Relaxed surfaces of GeSi3H2Cl2 (Pm)

Miller indices refer to the conventional cell with roughly a = 6.8 Å, b = 3.9 Å, c = 6.5 Å, beta = 90.2°. A slab's termination, or an adsorbate's site, needn't be the most stable one. Unless it was free, the lattice is the bulk crystal's, which may come from another functional.

A (001) slab (4 Cl, 2 Ge, 4 H and 6 Si atoms), relaxed in r2SCAN with the first 6 atoms held:
16
Lattice="3.9144 0 0 0 6.7785 0 0 0 24.8566" pbc="T T F"
Cl 1.957 1.138 11.293
Cl 0 4.513 11.297
H 0 0.001 13.56
H 1.957 3.391 13.625
Ge 0 0.001 15.092
Si 1.957 3.392 15.116
H 0 0.003 6.955
H 1.957 3.392 7.02
Ge 0 0.002 8.492
Si 1.957 3.393 8.515
Si 1.957 1.151 9.232
Si 0 4.503 9.234
Si 1.957 1.15 15.832
Si 0 4.502 15.835
Cl 1.957 1.136 17.893
Cl 0 4.514 17.897
